Relaxed crystal structures

Lu2Ti2O7 (Fd-3m), relaxed in r2SCAN+U:
{"group": "Fd-3m", "origin": 2, "cell": {"a": 10.008}, "sites": [["Lu", "16c", 0, 0, 0], ["Ti", "16d", 0.5, 0.5, 0.5], ["O", "8a", 0.125, 0.125, 0.125], ["O", "48f", 0.4177, 0.125, 0.125]]}
